Relaxed structures: Ga2Al2Te5Se

In Ga2Al2Te5Se, every Al atom was replaced by In or Sb. Each began in the structure of Ga2Al2Te5Se, and the atoms and the lattice relaxed within its symmetry.

Ga2In2Te5Se (P1), relaxed in PBEsol (VASP):
10
Lattice="3.6972 -6.3204 -0.0165 3.6263 6.2799 -0.1002 -2.3862 -0.033 6.8962" pbc="T T T"
Ga 3.67 -3.157 0.009
Te 5.858 0.982 0.547
Te 2.523 2.809 0.765
Te 2.696 -1.052 1.125
In 2.654 -5.272 3.439
Ga 2.452 3.183 3.408
Se 4.887 -1.139 4.091
Te 1.391 -2.859 4.264
Te 1.501 1.03 4.466
In 1.465 5.116 6.751

Ga2In2Te5Se (P1), relaxed in r2SCAN (VASP):
10
Lattice="3.7682 -6.4362 -0.0309 3.7056 6.4003 -0.0917 -2.4391 -0.0225 6.9923" pbc="T T T"
Ga 3.735 -3.21 -0.001
Te 6.074 1.011 0.582
Te 2.528 2.956 0.803
Te 2.734 -1.101 1.058
In 2.712 -5.374 3.488
Ga 2.478 3.248 3.467
Se 5.06 -1.151 4.163
Te 1.359 -3.001 4.329
Te 1.499 1.107 4.502
In 1.5 5.227 6.852

Ga2Sb2Te5Se (P1), relaxed in PBEsol (VASP):
10
Lattice="3.8221 -6.0626 -0.6311 3.6391 5.9508 -0.4056 -3.2941 0.1607 7.6007" pbc="T T T"
Ga 3.842 -3.432 -0.459
Te 6.181 0.322 -0.363
Te 2.517 -1.562 0.871
Te 2.468 2.335 1.157
Sb 2.073 -4.162 2.708
Se 4.69 -0.547 3.375
Ga 2.101 3.519 3.487
Te 0.958 -2.23 4.769
Te 0.738 1.622 4.774
Sb 0.386 4.221 6.621

Ga2Sb2Te5Se (P1), relaxed in r2SCAN (VASP):
10
Lattice="3.844 -6.1384 -0.5457 3.7124 6.0696 -0.4618 -3.2647 0.055 7.9088" pbc="T T T"
Ga 3.837 -3.438 -0.408
Te 6.308 0.395 -0.316
Te 2.538 -1.574 0.922
Te 2.465 2.549 1.144
Sb 2.149 -4.422 2.996
Ga 2.149 3.544 3.603
Se 4.868 -0.552 3.651
Te 0.839 1.574 4.771
Te 0.922 -2.519 5.031
Sb 0.518 4.309 7.021

Ga2Sb2Te5Se (P1), held on the lattice of Ga2Al2Te5Se, relaxed in HSE06 (VASP):
10
Lattice="3.644 -6.3189 0.0173 3.603 6.2952 0.0233 -2.2156 0.0105 6.7544" pbc="T T T"
Ga 3.41 -3.033 0.253
Te 2.424 2.855 0.553
Te 2.146 -0.846 0.867
Te 5.82 1.2 1.452
Ga 2.877 3.016 3.229
Se 5.028 -1.528 3.62
Sb -0.735 1.025 4.137
Te 1.591 -2.692 4.377
Te 2.098 0.879 4.359
Sb 1.113 5.36 6.239

Ga2Sb2Te5Se (P1), held on the lattice of Ga2Al2Te5Se, relaxed in PBEsol (VASP):
10
Lattice="3.5913 -6.2099 0.0126 3.5516 6.1871 0.0137 -2.1968 0.0076 6.6969" pbc="T T T"
Ga 3.455 -2.941 0.144
Te 2.472 2.711 0.52
Te 2.333 -0.828 1.189
Te 5.7 1.175 1.238
Ga 2.66 2.984 3.189
Se 4.719 -1.43 3.445
Sb 2.741 -5.332 4.07
Te 1.501 -2.614 4.2
Te 2.064 0.834 4.463
Sb 1.295 5.352 6.323

Ga2Sb2Te5Se (P1), held on the lattice of Ga2Al2Te5Se, relaxed in r2SCAN (VASP):
10
Lattice="3.6444 -6.3218 0.0143 3.6046 6.2989 0.0182 -2.2238 0.0091 6.7693" pbc="T T T"
Ga 3.453 -3.027 0.218
Te 2.454 2.854 0.548
Te 2.23 -0.87 0.975
Te 5.827 1.205 1.389
Ga 2.802 3.033 3.227
Se 4.952 -1.513 3.585
Sb -0.779 0.971 4.121
Te 1.539 -2.707 4.35
Te 2.085 0.886 4.386
Sb 1.187 5.407 6.309
